Relaxed point defects in CoB (Pnma)

Each is one defect in a periodic cell, named by the atoms that it adds and removes. Nearby atoms may have rearranged, and its site needn't be the most stable one. Unless it was free, the lattice is the bulk crystal's, which may come from another functional.

One interstitial C atom (B40CCo40), relaxed in r2SCAN with the lattice free:
81
Lattice="5.1659 -6.1033 3.8608 0.0249 12.2058 -7.7561 -0.0135 9.1558 3.8804" pbc="T T T"
Co 1.713 11.406 -5.389
B 0.16 12.919 -5.404
B 0.162 16.055 -5.397
Co 1.685 8.407 -5.329
B 0.178 9.932 -5.347
B 2.785 9.901 -4.394
Co 0.93 12.716 -3.455
Co 0.935 6.862 -3.408
B 2.43 8.39 -3.416
Co 0.94 9.936 -3.404
B 2.483 11.404 -3.421
C 0.929 14.489 -3.399
B 2.532 14.49 -3.403
Co 0.917 16.263 -3.444
Co 0.926 19.047 -3.419
B 5.012 5.317 -2.471
Co 3.498 6.869 -2.459
B 5.03 8.382 -2.453
Co 3.508 9.897 -2.454
Co 3.525 12.955 -2.454
B 0.183 3.809 -1.469
Co 1.674 5.342 -1.464
B 0.181 6.864 -1.47
Co 1.683 8.393 -1.464
B 0.175 9.903 -1.46
Co 1.653 14.501 -1.524
Co 1.675 11.429 -1.443
B 0.126 12.917 -1.423
B 0.115 16.085 -1.415
Co 4.247 2.313 -0.499
B 2.742 3.813 -0.507
Co 4.213 5.324 -0.529
B 2.746 6.863 -0.506
Co 4.264 8.387 -0.495
B 2.746 9.915 -0.499
Co 4.205 11.455 -0.531
B 2.746 12.972 -0.511
Co 4.235 14.492 -0.519
B 2.755 16.026 -0.51
Co 0.924 0.763 0.469
B 2.417 2.286 0.463
Co 0.924 3.801 0.475
B 2.405 5.337 0.462
Co 0.918 6.877 0.471
B 2.407 8.39 0.477
Co 0.918 9.907 0.487
B 2.396 11.449 0.471
Co 0.92 12.983 0.471
B 2.413 14.499 0.467
B 5.02 -0.764 1.424
Co 3.516 0.761 1.417
B 5.014 2.292 1.424
Co 3.498 3.807 1.428
B 4.964 5.3 1.447
Co 3.483 6.854 1.434
Co 3.47 9.936 1.44
Co 3.483 12.972 1.42
B 4.889 8.399 1.48
B 4.952 11.486 1.45
Co 1.677 5.356 2.38
B 0.165 6.864 2.407
Co 1.659 8.389 2.417
B 0.167 9.914 2.418
Co 1.657 11.448 2.417
Co 1.682 2.278 2.452
B 2.822 0.702 3.342
Co 4.245 -3.821 3.362
Co 4.27 -0.78 3.355
Co 4.249 2.284 3.36
B 2.808 3.862 3.353
Co 4.258 5.331 3.378
B 2.743 6.873 3.373
Co 4.251 8.397 3.367
B 2.734 9.921 3.379
B 2.444 5.371 4.342
B 2.409 8.387 4.336
B 4.998 -0.754 5.297
B 4.999 2.288 5.312
Co 3.502 3.827 5.313
B 5.005 5.339 5.315
Co 3.513 6.866 5.298

Cu in place of one Co atom (B48Co47Cu), relaxed in r2SCAN:
96
Lattice="-5.1139 0 7.7629 5.1139 0 7.7629 5.1139 9.1335 0" pbc="T T T"
Co 3.464 6.847 1.451
B 4.901 8.342 1.492
Co 1.641 2.251 2.413
Co 1.651 5.324 2.436
B 5.287 6.844 2.432
B 0.129 0.763 2.49
Co -0.915 2.295 3.404
B 2.723 3.809 3.396
Co 4.208 5.327 3.391
B 2.718 6.847 3.402
Co 4.2 8.363 3.404
Co 0.909 0.763 4.385
B 2.388 2.284 4.366
Co 0.91 3.804 4.374
B 2.392 5.328 4.37
Co 6.024 6.855 4.374
B 2.387 8.373 4.37
B 7.501 8.375 4.366
Co -1.631 0.762 5.327
Co 3.443 0.762 5.321
B -0.154 2.29 5.341
Co 3.468 3.803 5.328
B -0.163 5.336 5.34
B 4.951 5.323 5.34
Co 3.472 6.849 5.332
B 4.96 8.368 5.341
B 0.179 0.763 6.314
Co 1.657 2.289 6.322
B 0.175 3.814 6.31
B 5.285 3.798 6.311
Co 1.653 5.335 6.318
Co 6.767 5.324 6.318
B 5.29 6.844 6.31
B 0.172 6.861 6.311
Co 1.654 8.4 6.32
Co 6.771 8.37 6.322
B -2.321 0.762 7.255
B 2.723 0.763 7.284
Co -0.883 2.295 7.268
Co 4.21 2.274 7.276
B -2.382 3.812 7.27
B 2.725 3.809 7.279
Co -0.901 5.337 7.272
Co 4.213 5.322 7.272
B 2.732 6.847 7.27
B 7.839 6.85 7.279
Co 4.231 8.363 7.268
Co 9.324 8.385 7.277
Cu -4.237 0.763 8.226
B -2.667 2.306 8.24
B 2.392 5.333 8.247
B 7.506 5.326 8.247
B 2.447 8.353 8.24
Co 0.914 0.763 8.259
B 2.392 2.287 8.253
Co 0.913 3.814 8.259
Co 6.031 3.782 8.258
Co 6.028 6.844 8.259
Co 0.918 6.876 8.258
B 7.506 8.372 8.253
Co -1.653 0.763 9.199
Co 3.478 0.762 9.227
B -0.156 2.29 9.219
Co -1.648 3.812 9.214
Co 3.464 3.812 9.214
B -0.161 5.333 9.218
B 4.953 5.326 9.218
Co 3.466 6.846 9.214
B 4.958 8.368 9.219
B 4.9 2.316 9.255
B 0.176 0.763 10.185
Co 1.652 2.288 10.197
B 0.169 3.81 10.19
B 5.286 3.815 10.195
Co 1.651 5.335 10.199
B 5.283 6.849 10.19
Co 1.642 8.408 10.176
Co 6.766 8.371 10.197
Co -0.917 2.282 11.142
Co 4.196 8.377 11.142
B -2.392 0.763 11.154
B 2.722 0.763 11.166
B 2.718 3.812 11.165
Co 4.209 5.331 11.154
B 2.723 6.849 11.159
Co 0.906 0.763 12.12
B 2.387 2.285 12.133
Co 0.907 3.803 12.141
B 2.393 5.331 12.133
Co 6.021 6.855 12.141
B -0.17 2.289 13.091
Co 3.472 3.809 13.094
Co 3.468 6.856 13.091
B 4.945 8.37 13.091
B 0.136 0.763 13.998
Co 1.654 2.259 14.082

Cu in place of one B atom (B47Co48Cu, net moment 0.8 μB), relaxed in r2SCAN:
96
Lattice="-5.1139 0 7.7629 5.1139 0 7.7629 5.1139 9.1335 0" pbc="T T T"
Co 3.467 6.845 1.439
B 4.961 8.309 1.407
Co 1.754 2.413 2.414
Co 1.65 5.315 2.434
B 5.293 6.849 2.425
Cu 0.21 0.761 2.514
B 2.755 3.825 3.407
Co 4.211 5.343 3.388
B 2.694 6.828 3.398
Co 4.117 8.243 3.451
B 2.4 2.288 4.372
Co 0.92 3.804 4.384
B 2.387 5.324 4.374
Co 6.034 6.852 4.384
B 2.356 8.363 4.374
B 7.514 8.368 4.372
Co 0.965 0.761 4.564
Co -1.604 0.761 5.312
Co 3.449 0.761 5.316
Co 3.472 3.81 5.327
B -0.168 5.325 5.338
B 4.946 5.331 5.338
B -0.173 2.308 5.354
Co 3.45 6.817 5.356
B 4.941 8.348 5.354
Co 1.649 2.317 6.341
B 0.16 3.816 6.315
B 5.281 3.808 6.302
Co 1.644 5.318 6.316
Co 6.758 5.337 6.316
B 0.167 6.848 6.302
B 5.274 6.84 6.315
Co 6.763 8.339 6.341
Co 1.653 8.355 6.29
B 0.169 0.761 6.368
B 2.703 0.761 7.242
B -2.372 0.761 7.255
Co -0.912 2.286 7.274
Co 4.2 2.287 7.264
B -2.392 3.815 7.275
B 2.725 3.81 7.279
Co -0.906 5.338 7.266
Co 4.208 5.317 7.266
B 2.722 6.84 7.275
B 7.838 6.845 7.279
Co 4.202 8.37 7.274
Co 9.314 8.368 7.264
Co -4.161 0.761 8.126
B -2.728 2.292 8.23
B 2.379 2.294 8.246
Co 6.018 3.826 8.234
B 2.394 5.324 8.243
B 7.508 5.331 8.243
Co 0.904 6.83 8.234
B 2.386 8.364 8.23
B 7.493 8.362 8.246
Co 0.897 0.761 8.268
Co 0.907 3.816 8.267
Co 6.021 6.84 8.267
Co -1.664 0.761 9.201
Co 3.346 0.761 9.152
B -0.171 2.285 9.221
B 4.961 2.346 9.17
Co -1.618 3.832 9.192
Co 3.467 3.811 9.202
B -0.162 5.33 9.217
B 4.952 5.326 9.217
Co 3.496 6.824 9.192
B 4.943 8.37 9.221
B 0.153 0.761 10.194
Co 1.638 2.286 10.207
B 0.17 3.811 10.194
B 5.293 3.807 10.188
Co 1.65 5.341 10.197
B 5.284 6.845 10.194
Co 1.754 8.243 10.177
Co 6.752 8.37 10.207
B -2.473 0.761 11.117
B 2.776 0.761 11.148
Co -0.901 2.283 11.144
Co 4.213 8.373 11.144
Co 4.117 2.413 11.214
B 2.694 3.827 11.161
Co 4.211 5.312 11.151
B 2.755 6.831 11.17
Co 0.925 0.761 12.13
B 2.356 2.293 12.137
Co 0.895 3.816 12.137
B 2.387 5.332 12.137
Co 6.009 6.84 12.137
B -0.172 2.282 13.092
Co 3.45 3.839 13.118
Co 3.472 6.845 13.089
B 4.942 8.373 13.092
B 0.158 0.761 14.047
Co 1.653 2.301 14.053
